Relaxed structures from a DFT study of interstitial H in amorphous InGaZnO4 of low density (4.75 g/cm³)

They can include metastable forms and reference structures, such as a clean host or a free molecule. Learned potentials proposed many of the starting structures, and made any amorphous part.

A periodic cell (Ga24HIn24O96Zn24, charge +1), relaxed in r2SCAN:
169
Lattice="13.7357 0 0 0 13.7357 0 0 0 13.7357" pbc="T T T"
O 12.261 10.015 0.036
Ga 9.696 1.848 0.097
O 13.058 3.203 0.063
O 7.87 1.279 0.246
Ga 9.341 5.083 0.158
O 9.208 9.6 0.16
Ga 13.098 11.643 0.189
O 6.619 7.463 0.322
O 9.122 12.495 0.33
Ga 6.292 5.68 0.49
Zn 2.741 9.399 0.521
O 10.17 3.523 0.79
O 6.41 11.899 0.792
Zn 5.207 8.478 0.903
O 11.97 12.899 0.899
In 4.386 1.888 1.028
In 1.289 3.086 1.038
Zn 8.336 8.081 1.008
O 1.014 11.56 0.968
Ga 11.96 3.821 1.444
O 2.121 5.422 1.356
O 9.159 6.379 1.437
O 1.039 8.852 1.39
Zn 2.055 13.216 1.432
O 4.023 13.552 1.441
O 0.651 0.974 1.533
In 8.335 10.983 1.537
In 0.158 6.271 1.717
O 11.781 5.627 1.761
O 4.178 9.62 1.944
O 9.867 1.061 1.99
Zn 7.812 0.932 2.226
O 6.236 5.362 2.324
Ga 10.714 13.216 2.263
O 0.151 4.121 2.432
O 2.885 2.924 2.508
O 7.743 9.269 2.52
Zn 5.507 12.344 2.56
O 5.461 2.414 2.718
Ga 10.333 6.086 2.836
O 8.123 2.775 2.883
Zn 3.201 4.883 2.854
In 0.923 10.471 2.855
O 9.798 11.747 2.885
O 11.67 2.81 2.98
Ga 6.631 3.754 3.12
H 2.975 2.332 3.274
O 6.728 13.606 3.31
Zn 0.074 0.154 3.353
Ga 9.864 2.726 3.424
O 1.503 12.572 3.398
O 12.733 10.147 3.538
O 13.727 7.025 3.561
O 11.991 13.174 3.658
O 10.518 7.614 3.811
Ga 4.071 9.684 3.772
Zn 12.347 8.33 3.882
O 9.789 4.683 3.958
In 5.903 6.604 4.02
Zn 8.722 8.651 4.013
O 4.595 11.462 4.01
Zn 5.541 1.032 4.218
In 13.254 3.295 4.213
O 4.112 5.495 4.294
O 2.276 9.938 4.374
In 11.136 11.147 4.361
O 7.839 6.962 4.562
O 4.686 8.189 4.642
O 3.656 0.701 4.832
O 10.039 1.647 4.924
O 6.757 4.517 4.874
In 2.97 12.43 4.91
O 13.601 1.384 4.96
Zn 11.603 0.511 5.202
Ga 8.551 5.311 5.222
Ga 0.064 6.547 5.348
O 9.801 9.706 5.354
O 13.56 4.717 5.6
Zn 3.47 6.803 5.551
O 1.643 7.291 5.873
O 12.518 7.766 5.868
O 5.657 1.914 6.018
In 10.526 7.862 6.208
O 11.176 11.992 6.221
Zn 1.873 9.691 6.294
Ga 6.595 3.425 6.418
Ga 3.792 1.58 6.462
O 8.452 3.698 6.62
O 9.46 6.168 6.606
O 2.511 11.528 6.695
Zn 0.37 0.928 6.824
In 9.78 2.127 6.892
O 11.498 0.826 7.161
Zn 10.06 10.659 7.174
O 2.384 0.622 7.375
Zn 13.19 4.097 7.42
O 3.394 2.999 7.526
O 3.678 6.327 7.463
O 11.228 3.605 7.628
O 13.628 12.934 7.652
Ga 11.809 12.817 7.81
O 6.112 4.184 7.99
In 1.786 7.012 7.979
O 10.118 8.931 8.005
O 1.467 9.067 8.013
O 0.065 2.377 8.208
In 9.748 4.975 8.24
O 0.07 5.752 8.174
In 1.79 12.473 8.407
In 4.125 4.689 8.57
O 10.449 11.843 8.707
O 9.571 1.662 8.945
In 2.082 2.187 9.013
In 11.774 1.986 9.078
O 10.96 6.242 9.41
Ga 12.801 6.226 9.608
Ga 6.79 3.837 9.695
O 2.335 4.239 9.711
O 8.509 4.473 9.812
In 10.862 8.353 9.762
O 12.921 8.083 9.851
O 11.848 13.695 9.9
O 1.6 0.297 10.036
O 1.559 11.188 10.035
O 1.929 7.193 10.094
In 1 9.136 10.062
O 6.835 2.026 10.245
O 5.236 4.507 10.444
Ga 10.339 12.591 10.352
Ga 8.615 1.495 10.483
O 11.611 3.274 10.631
Zn 13.56 13.728 10.726
O 3.548 1.943 10.812
Ga 1.582 5.549 10.79
O 13.487 5.345 11.115
O 8.863 13.477 11.103
Zn 5.332 1.164 11.199
Zn 9.955 4.106 11.155
Zn 13.051 3.513 11.817
O 10.832 8.348 11.798
O 10.735 11.423 11.759
Ga 2.216 1.152 11.892
O 0.386 1.703 11.894
O 8.974 2.562 12
In 4.035 3.748 11.991
O 5.766 13.208 11.983
In 1.756 11.554 12.073
O 0.859 9.593 12.155
O 2.423 5.098 12.333
O 10.363 5.466 12.449
O 13.577 12.7 12.453
Zn 11.737 6.711 12.555
Ga 10.614 9.858 12.801
O 2.66 13.344 12.767
O 11.084 1.022 12.946
O 5.388 2.313 12.931
Zn 7.215 2.854 12.926
O 3.428 10.705 13.009
Zn 10.661 12.888 13.027
In 7.553 13.156 12.964
O 2.726 2.401 13.443
In 4.544 12.332 13.441
O 7.6 4.647 13.475
In 13.051 0.922 13.606
O 13.279 7.078 13.583
Ga 0.005 8.838 13.576
O 4.676 4.971 13.72
Ga 3.174 6.08 13.691
O 3.626 7.777 13.674

A periodic cell (Ga24HIn24O96Zn24, charge +1), relaxed in HSE06:
169
Lattice="13.7357 0 0 0 13.7357 0 0 0 13.7357" pbc="T T T"
O 12.269 10.028 0.005
Ga 9.699 1.833 0.106
O 13.057 3.183 0.082
O 9.22 9.605 0.14
O 7.879 1.26 0.244
Ga 9.328 5.071 0.16
Ga 13.12 11.641 0.19
O 6.621 7.454 0.305
O 9.111 12.479 0.308
Ga 6.292 5.679 0.498
Zn 2.735 9.4 0.526
O 10.164 3.515 0.78
Zn 5.185 8.473 0.827
O 6.409 11.893 0.78
O 11.976 12.887 0.891
In 4.381 1.885 1.032
Zn 8.335 8.085 0.987
O 1.005 11.568 1.019
In 1.275 3.041 1.053
O 2.102 5.465 1.34
Ga 11.942 3.805 1.439
O 9.179 6.386 1.419
O 1.026 8.881 1.385
O 4.014 13.555 1.418
O 0.642 0.957 1.542
In 8.356 10.976 1.52
Zn 2.058 13.199 1.49
In 0.139 6.255 1.713
O 11.782 5.602 1.778
O 4.17 9.566 1.946
O 9.878 1.047 1.987
Zn 7.834 0.927 2.237
O 6.257 5.369 2.332
Ga 10.732 13.21 2.261
O 0.175 4.104 2.439
O 2.886 2.932 2.505
O 7.771 9.278 2.504
Zn 5.527 12.333 2.555
O 5.463 2.416 2.71
Zn 3.167 4.898 2.839
Ga 10.328 6.089 2.833
O 8.127 2.776 2.885
In 0.912 10.464 2.879
O 9.815 11.739 2.869
O 11.651 2.837 2.996
Ga 6.632 3.754 3.119
H 2.974 2.36 3.279
O 6.729 13.605 3.309
Zn 0.076 0.14 3.386
O 1.511 12.566 3.44
Ga 9.853 2.759 3.455
O 13.708 7.015 3.547
O 12.73 10.149 3.57
O 11.985 13.175 3.666
O 10.502 7.612 3.806
Ga 4.066 9.661 3.766
Zn 12.334 8.324 3.884
O 9.764 4.702 3.962
In 5.891 6.59 4.029
Zn 8.703 8.646 4.021
O 4.591 11.44 3.993
Zn 5.557 1.035 4.229
In 13.251 3.296 4.205
O 4.103 5.5 4.271
O 2.276 9.931 4.382
In 11.125 11.147 4.363
O 7.81 6.964 4.592
O 4.69 8.178 4.646
O 3.682 0.676 4.862
O 10.025 1.674 4.946
O 6.754 4.507 4.876
In 3.001 12.418 4.917
O 13.589 1.399 4.96
Zn 11.581 0.529 5.196
Ga 8.539 5.324 5.238
Ga 0.048 6.535 5.334
O 9.797 9.704 5.357
O 13.517 4.71 5.59
Zn 3.472 6.785 5.559
O 1.634 7.224 5.873
O 12.497 7.744 5.857
O 5.674 1.907 6.036
In 10.52 7.872 6.212
O 11.159 11.993 6.212
Zn 1.892 9.731 6.318
Ga 6.601 3.425 6.423
Ga 3.811 1.565 6.479
O 8.452 3.707 6.62
O 9.463 6.18 6.615
O 2.534 11.556 6.71
Zn 0.358 0.94 6.832
In 9.779 2.146 6.909
O 11.494 0.834 7.162
Zn 10.034 10.67 7.177
O 2.38 0.634 7.38
Zn 13.18 4.108 7.423
O 3.42 2.985 7.537
O 3.68 6.322 7.477
O 13.624 12.928 7.64
O 11.213 3.612 7.652
Ga 11.805 12.822 7.788
O 6.115 4.184 7.991
In 1.786 7.001 7.968
O 10.13 8.935 8.007
O 1.47 9.048 8.006
O 0.058 2.386 8.212
In 9.758 5 8.248
O 0.068 5.759 8.18
In 1.783 12.498 8.407
In 4.135 4.684 8.567
O 10.452 11.862 8.698
O 9.567 1.655 8.942
In 2.081 2.197 9.002
In 11.767 1.987 9.081
O 10.982 6.25 9.412
Ga 12.823 6.234 9.625
Ga 6.798 3.845 9.691
O 2.339 4.241 9.671
In 10.879 8.347 9.748
O 8.519 4.476 9.8
O 12.929 8.091 9.865
O 11.853 13.709 9.904
O 1.591 0.32 10.017
O 1.58 11.183 10.015
O 1.921 7.189 10.077
In 1.015 9.131 10.053
O 6.836 2.034 10.24
Ga 10.342 12.607 10.34
O 5.241 4.505 10.441
Ga 8.609 1.492 10.478
O 11.614 3.254 10.641
Zn 13.563 13.732 10.74
O 3.543 1.964 10.825
Ga 1.605 5.537 10.768
O 13.522 5.321 11.099
O 8.861 13.477 11.092
Zn 5.328 1.168 11.191
Zn 9.959 4.095 11.162
O 10.741 11.442 11.744
Zn 13.058 3.507 11.822
O 10.807 8.374 11.772
Ga 2.223 1.158 11.894
O 0.394 1.69 11.92
O 8.971 2.55 11.996
In 4.064 3.752 12.001
In 1.783 11.548 12.043
O 5.778 13.213 11.982
O 0.869 9.597 12.146
O 2.462 5.094 12.301
O 10.348 5.465 12.457
O 13.611 12.691 12.461
Zn 11.669 6.762 12.593
O 2.696 13.332 12.697
Ga 10.616 9.881 12.778
O 5.384 2.314 12.944
Zn 7.222 2.838 12.94
O 11.094 1.018 12.965
O 3.428 10.722 13.023
Zn 10.661 12.887 13.033
In 7.553 13.149 12.958
In 4.547 12.345 13.426
O 2.722 2.394 13.467
O 7.591 4.634 13.493
In 13.055 0.905 13.61
O 13.234 7.101 13.607
O 3.603 7.785 13.614
Ga 0.007 8.845 13.568
O 4.672 4.986 13.732
Ga 3.166 6.086 13.673

A periodic cell (Ga24HIn24O96Zn24, charge +1), relaxed in r2SCAN:
169
Lattice="13.7357 0 0 0 13.7357 0 0 0 13.7357" pbc="T T T"
Ga 9.75 1.906 0.077
O 13.161 3.278 0.058
O 7.922 1.272 0.234
Ga 9.296 5.07 0.204
O 9.206 9.626 0.185
Ga 13.161 11.69 0.206
O 6.603 7.477 0.311
O 9.181 12.501 0.326
H 1.933 1.444 0.403
Zn 2.635 9.363 0.444
Ga 6.28 5.701 0.519
Zn 5.112 8.472 0.71
O 10.242 3.567 0.799
O 6.438 11.901 0.783
In 1.446 3.73 0.853
O 12.012 12.928 0.903
Zn 8.3 8.114 1.024
O 1.055 11.461 1.009
O 1.952 5.748 1.144
In 4.311 1.865 1.21
O 0.923 8.777 1.348
O 4.011 13.503 1.444
O 0.73 0.798 1.523
Ga 12.065 3.927 1.462
O 9.094 6.391 1.461
In 8.358 11.012 1.555
Zn 2.096 13.056 1.617
O 11.753 5.736 1.731
In 0.109 6.546 1.704
O 4.048 9.448 1.889
O 9.931 1.087 1.978
Zn 7.919 0.889 2.201
O 2.844 2.993 2.202
O 6.22 5.355 2.348
Ga 10.771 13.237 2.268
O 0.128 4.297 2.384
O 7.742 9.306 2.538
Zn 5.517 12.321 2.544
O 8.17 2.762 2.799
Ga 10.314 6.122 2.829
In 0.889 10.374 2.883
O 9.791 11.815 2.91
O 5.331 2.614 2.962
O 11.742 2.87 2.977
Ga 6.751 3.778 3.135
O 6.691 13.672 3.215
Zn 0.118 0.14 3.345
Zn 3.774 4.085 3.32
Ga 9.926 2.763 3.377
O 12.677 10.165 3.521
O 1.493 12.483 3.482
O 13.698 7.14 3.606
Ga 4.041 9.589 3.704
O 12.015 13.198 3.686
O 10.475 7.624 3.845
O 9.776 4.698 3.93
Zn 12.274 8.371 3.945
O 4.605 11.358 3.927
Zn 8.69 8.674 4.038
In 13.422 3.333 4.131
In 5.904 6.581 4.061
Zn 5.596 1.029 4.279
O 2.274 9.876 4.372
In 11.115 11.187 4.385
O 4.203 5.395 4.466
O 7.832 6.976 4.598
O 4.645 8.128 4.628
O 3.806 0.496 4.944
O 13.646 1.42 4.934
O 10.043 1.69 4.89
O 6.846 4.496 4.888
In 3.011 12.287 4.936
Zn 11.669 0.655 5.149
Ga 8.586 5.333 5.235
Ga 0.046 6.585 5.361
O 9.764 9.728 5.368
Zn 3.416 6.763 5.534
O 13.6 4.742 5.574
O 1.629 7.33 5.909
O 12.492 7.786 5.919
O 5.721 1.885 6.066
In 10.494 7.889 6.226
Zn 1.863 9.571 6.311
O 11.218 11.909 6.268
Ga 6.645 3.409 6.427
Ga 3.845 1.479 6.493
O 9.483 6.168 6.624
O 8.487 3.702 6.666
O 2.502 11.416 6.716
Zn 0.381 0.918 6.798
In 9.785 2.117 6.879
O 11.486 0.826 7.126
Zn 10.04 10.659 7.206
O 2.381 0.579 7.375
Zn 13.18 4.111 7.374
O 3.437 2.941 7.495
O 3.664 6.315 7.457
O 11.241 3.598 7.616
O 13.621 12.949 7.646
Ga 11.797 12.825 7.795
O 6.133 4.168 7.987
In 1.781 6.95 8.025
O 10.089 8.93 8.028
O 1.468 8.999 8.069
O 0.058 2.385 8.164
In 9.776 4.964 8.249
O 0.031 5.756 8.177
In 1.769 12.429 8.379
In 4.146 4.665 8.509
O 10.398 11.893 8.7
In 2.063 2.196 8.949
O 9.552 1.678 8.95
In 11.775 2.001 9.066
O 10.966 6.224 9.455
O 2.357 4.227 9.624
Ga 6.81 3.874 9.698
Ga 12.81 6.191 9.665
O 8.52 4.492 9.814
In 10.874 8.34 9.76
O 11.843 13.714 9.873
O 1.584 0.321 9.989
O 12.924 8.043 9.952
O 1.543 11.164 10.01
In 1.025 9.082 10.097
O 1.943 7.11 10.156
Ga 10.314 12.644 10.338
O 6.819 2.104 10.386
O 5.265 4.601 10.403
Ga 8.622 1.558 10.512
O 11.57 3.285 10.622
Zn 13.527 13.715 10.746
Ga 1.606 5.44 10.797
O 3.564 2.013 10.86
O 13.535 5.236 11.087
O 8.864 13.537 11.113
Zn 9.95 4.158 11.17
Zn 5.295 1.16 11.276
Ga 2.179 1.08 11.737
O 0.338 1.67 11.831
Zn 13.024 3.466 11.805
O 10.714 8.45 11.778
O 10.734 11.509 11.752
O 8.991 2.608 12.038
In 4.184 3.807 11.955
In 1.814 11.545 12.03
O 5.827 13.224 11.985
O 0.92 9.586 12.165
O 2.401 4.875 12.377
O 10.206 5.548 12.451
O 13.677 12.698 12.463
O 2.815 13.31 12.537
Zn 11.508 6.836 12.63
Ga 10.569 9.959 12.79
O 11.169 1.088 12.966
Zn 7.177 2.807 12.975
O 3.452 10.707 13.035
Zn 10.728 12.96 13.037
In 7.611 13.149 12.958
O 5.283 2.328 13.092
O 3.585 7.865 13.352
In 4.573 12.343 13.41
O 2.43 2.061 13.539
O 13.116 7.155 13.502
Ga 13.647 8.878 13.496
O 7.555 4.591 13.558
O 4.664 5.091 13.639
Ga 3.144 6.177 13.576
In 13.134 1.013 13.671
O 12.243 10.105 13.719

A periodic cell (Ga24HIn24O96Zn24, charge +1), relaxed in HSE06:
169
Lattice="13.7357 0 0 0 13.7357 0 0 0 13.7357" pbc="T T T"
Ga 9.753 1.892 0.094
O 13.158 3.263 0.088
O 7.93 1.253 0.24
Ga 9.29 5.06 0.211
O 9.216 9.624 0.163
Ga 13.179 11.688 0.192
O 6.596 7.465 0.313
O 9.169 12.482 0.3
H 1.937 1.429 0.395
Ga 6.273 5.695 0.536
Zn 2.63 9.368 0.453
Zn 5.09 8.466 0.66
O 10.239 3.56 0.795
O 6.44 11.896 0.771
In 1.42 3.666 0.935
O 12.023 12.918 0.888
Zn 8.294 8.114 1.007
O 1.043 11.46 1.044
O 1.872 5.696 1.064
In 4.312 1.862 1.209
O 0.905 8.786 1.337
O 4.01 13.51 1.421
O 0.721 0.8 1.526
Ga 12.051 3.911 1.48
O 9.111 6.396 1.451
In 8.38 11.001 1.533
Zn 2.091 13.057 1.636
In 0.083 6.541 1.681
O 11.753 5.714 1.753
O 4.05 9.426 1.885
O 9.938 1.065 1.976
Zn 7.938 0.876 2.216
O 2.861 2.964 2.228
Ga 10.792 13.227 2.259
O 0.113 4.265 2.428
O 6.237 5.356 2.366
O 7.769 9.317 2.523
Zn 5.535 12.311 2.539
O 8.177 2.756 2.808
Ga 10.308 6.123 2.831
In 0.877 10.375 2.892
O 9.815 11.799 2.884
O 5.349 2.605 2.958
O 11.71 2.881 3.003
Ga 6.764 3.776 3.144
O 6.7 13.66 3.223
Zn 0.124 0.141 3.366
Ga 9.909 2.781 3.42
Zn 3.808 4.037 3.357
O 1.505 12.488 3.501
O 13.682 7.122 3.582
O 12.683 10.164 3.559
Ga 4.034 9.578 3.693
O 12.015 13.195 3.683
O 10.459 7.623 3.843
O 9.754 4.714 3.942
Zn 12.265 8.36 3.94
O 4.6 11.345 3.916
Zn 8.673 8.672 4.045
In 5.897 6.57 4.074
In 13.377 3.327 4.164
Zn 5.62 1.017 4.3
O 2.268 9.871 4.362
In 11.109 11.187 4.381
O 4.213 5.384 4.471
O 7.806 6.98 4.629
O 4.643 8.118 4.612
O 13.626 1.422 4.942
O 10.027 1.701 4.922
O 6.857 4.481 4.897
In 3.032 12.286 4.93
O 3.833 0.48 4.972
Zn 11.636 0.633 5.153
Ga 8.578 5.348 5.256
Ga 0.037 6.574 5.339
O 9.768 9.731 5.367
Zn 3.421 6.753 5.538
O 13.566 4.74 5.581
O 1.621 7.291 5.894
O 12.477 7.764 5.901
O 5.746 1.873 6.087
In 10.495 7.901 6.226
O 11.181 11.951 6.245
Zn 1.869 9.607 6.311
Ga 6.66 3.402 6.438
Ga 3.867 1.462 6.513
O 9.486 6.184 6.636
O 8.495 3.71 6.678
O 2.515 11.446 6.711
Zn 0.359 0.927 6.814
In 9.796 2.137 6.905
O 11.495 0.843 7.138
Zn 10.013 10.683 7.195
O 2.382 0.587 7.384
Zn 13.179 4.128 7.397
O 3.467 2.925 7.505
O 3.663 6.316 7.466
O 11.233 3.611 7.65
O 13.616 12.937 7.642
Ga 11.792 12.835 7.782
O 6.136 4.172 7.985
In 1.78 6.959 8
O 10.108 8.949 8.017
O 1.457 8.998 8.047
O 0.055 2.393 8.175
O 0.037 5.775 8.186
In 9.787 4.993 8.26
In 1.769 12.449 8.37
In 4.154 4.665 8.498
O 10.405 11.91 8.69
In 2.065 2.204 8.936
O 9.555 1.675 8.956
In 11.771 2.01 9.084
O 10.986 6.246 9.45
O 2.352 4.232 9.564
Ga 6.819 3.883 9.69
Ga 12.83 6.217 9.675
In 10.886 8.351 9.737
O 8.531 4.493 9.804
O 11.844 13.73 9.878
O 1.58 0.348 9.981
O 12.927 8.07 9.951
O 1.587 11.164 9.986
O 1.934 7.126 10.12
In 1.034 9.091 10.075
Ga 10.314 12.659 10.325
O 6.819 2.109 10.366
O 5.274 4.6 10.395
Ga 8.612 1.554 10.51
O 11.581 3.277 10.644
Ga 1.631 5.445 10.749
Zn 13.528 13.724 10.759
O 3.564 2.032 10.873
O 13.567 5.238 11.07
O 8.856 13.534 11.1
Zn 9.949 4.141 11.182
Zn 5.295 1.162 11.26
Ga 2.183 1.088 11.732
O 10.685 8.476 11.739
O 10.736 11.526 11.736
Zn 13.042 3.482 11.82
O 0.344 1.665 11.857
O 8.982 2.592 12.04
In 4.218 3.815 11.96
In 1.839 11.542 11.998
O 5.832 13.231 11.989
O 0.92 9.596 12.143
O 2.466 4.904 12.295
O 10.191 5.542 12.46
O 13.713 12.684 12.457
O 2.835 13.308 12.495
Zn 11.445 6.881 12.63
Ga 10.569 9.977 12.764
O 11.174 1.084 12.985
Zn 7.186 2.796 13.003
O 3.449 10.722 13.042
Zn 10.727 12.958 13.04
In 7.608 13.146 12.952
O 5.285 2.333 13.104
O 3.548 7.846 13.362
In 4.575 12.35 13.4
O 13.056 7.187 13.517
Ga 13.647 8.885 13.477
O 2.426 2.064 13.555
O 7.547 4.583 13.585
Ga 3.122 6.152 13.558
In 13.134 1.011 13.675
O 4.655 5.089 13.668
O 12.247 10.118 13.683

A periodic cell (Ga24HIn24O96Zn24, charge +1), relaxed in r2SCAN:
169
Lattice="13.7357 0 0 0 13.7357 0 0 0 13.7357" pbc="T T T"
Ga 3.178 5.997 0.049
O 12.228 9.998 0.019
Ga 9.724 1.869 0.052
O 13.078 3.19 0.059
O 4.696 4.872 0.088
Ga 9.368 5.077 0.134
O 3.633 7.702 0.128
O 9.169 9.614 0.132
Ga 12.989 11.641 0.051
O 7.892 1.293 0.195
O 6.621 7.462 0.238
O 9.092 12.486 0.311
Ga 6.301 5.684 0.471
Zn 2.808 9.387 0.58
O 10.18 3.519 0.789
O 6.385 11.927 0.837
O 11.926 12.895 0.839
In 4.414 2.045 0.947
In 1.343 3.165 1.048
Zn 8.327 8.068 0.959
Zn 5.257 8.461 0.953
O 0.833 11.713 1.072
O 1.948 5.276 1.185
H 1.038 12.659 1.202
O 9.197 6.401 1.385
O 1.057 9.068 1.393
O 4.155 0.008 1.543
Ga 11.982 3.774 1.471
In 8.286 10.965 1.515
O 0.609 0.959 1.586
O 11.768 5.59 1.748
In 0.142 6.172 1.705
O 9.88 1.037 1.945
O 4.264 9.657 1.973
Zn 7.878 0.873 2.151
Ga 10.684 13.17 2.212
O 6.432 5.472 2.319
O 2.794 2.513 2.449
O 0.076 4.063 2.457
O 7.712 9.233 2.492
Zn 5.536 12.356 2.616
Zn 2.621 0.519 2.751
O 5.341 2.745 2.781
Ga 10.329 6.079 2.807
O 8.117 2.714 2.857
In 0.922 10.567 2.919
O 9.756 11.718 2.859
O 11.634 2.787 3.017
Ga 6.779 3.858 3.088
Zn 13.703 0.158 3.291
Zn 3.702 3.923 3.304
O 6.729 13.696 3.283
Ga 9.847 2.706 3.432
O 13.726 7.066 3.492
O 1.562 12.71 3.536
O 12.739 10.179 3.569
O 11.939 13.134 3.629
O 10.506 7.61 3.783
Zn 12.333 8.346 3.821
Ga 4.098 9.678 3.786
O 9.722 4.686 3.917
In 5.885 6.606 4.018
Zn 8.701 8.642 3.994
Zn 5.558 1.142 4.126
O 4.651 11.448 4.072
In 13.246 3.263 4.24
O 4.117 5.422 4.224
In 11.092 11.137 4.349
O 2.3 10.024 4.402
O 7.809 6.999 4.623
O 4.616 8.133 4.628
O 3.658 0.625 4.693
O 13.539 1.346 4.949
O 9.981 1.6 4.917
O 6.785 4.539 4.869
In 3.011 12.313 5.06
Zn 11.557 0.472 5.186
Ga 8.55 5.347 5.226
Ga 0.057 6.563 5.271
O 9.777 9.697 5.341
Zn 3.391 6.687 5.463
O 13.569 4.74 5.577
O 1.626 7.33 5.827
O 12.52 7.78 5.811
O 5.59 1.951 5.923
In 10.537 7.861 6.178
O 11.118 12.005 6.2
Zn 1.833 9.608 6.305
Ga 3.741 1.555 6.353
Ga 6.6 3.411 6.378
O 8.449 3.673 6.612
O 9.501 6.153 6.596
Zn 0.357 0.879 6.78
O 2.589 11.392 6.812
In 9.774 2.1 6.886
O 11.496 0.805 7.15
O 2.385 0.539 7.212
Zn 10.051 10.643 7.171
O 3.351 2.964 7.441
Zn 13.194 4.099 7.394
O 3.61 6.258 7.388
O 11.236 3.58 7.585
O 13.626 12.865 7.571
Ga 11.81 12.796 7.788
In 1.742 6.985 7.946
O 6.091 4.125 7.953
O 10.143 8.908 7.988
O 1.306 9.018 7.999
O 0.071 2.357 8.14
In 9.772 4.947 8.22
O 0.031 5.743 8.188
In 1.768 12.445 8.4
In 4.111 4.651 8.517
O 10.466 11.814 8.706
O 9.589 1.646 8.938
In 11.796 1.976 9.049
In 2.076 2.172 8.956
O 10.959 6.193 9.434
O 2.325 4.228 9.639
Ga 6.802 3.814 9.654
Ga 12.802 6.171 9.667
O 8.517 4.455 9.779
In 10.854 8.305 9.754
O 1.579 0.294 9.908
O 11.876 13.682 9.868
O 1.937 7.199 10.047
O 12.899 8.024 9.962
O 1.579 11.143 10.014
In 0.971 9.109 10.073
O 6.849 2.008 10.239
Ga 10.368 12.589 10.337
O 5.263 4.522 10.384
Ga 8.635 1.489 10.476
O 11.655 3.3 10.577
Zn 13.583 0.017 10.719
O 3.564 1.955 10.73
Ga 1.634 5.55 10.754
Zn 9.995 4.129 11.113
O 13.562 5.306 11.137
O 8.9 13.477 11.112
Zn 5.315 1.127 11.163
Zn 13.061 3.501 11.823
O 10.74 8.355 11.787
O 10.778 11.452 11.769
Ga 2.254 1.218 11.886
O 0.404 1.681 11.859
In 4.085 3.766 11.931
O 9.017 2.582 11.966
In 1.822 11.569 12.02
O 5.728 13.206 12.026
O 2.628 5.215 12.21
O 0.85 9.634 12.166
O 10.403 5.462 12.434
O 13.644 12.7 12.427
Zn 11.7 6.786 12.605
O 2.773 13.36 12.563
Ga 10.574 9.874 12.777
O 11.131 1.062 12.91
O 5.428 2.328 12.862
Zn 7.252 2.87 12.859
Zn 10.591 12.965 12.985
In 7.511 13.15 12.967
O 3.397 10.765 13.125
O 2.732 2.465 13.337
O 7.62 4.649 13.463
In 13.095 0.941 13.626
O 13.241 7.138 13.633
Ga 0.026 8.868 13.601
In 4.456 12.448 13.557
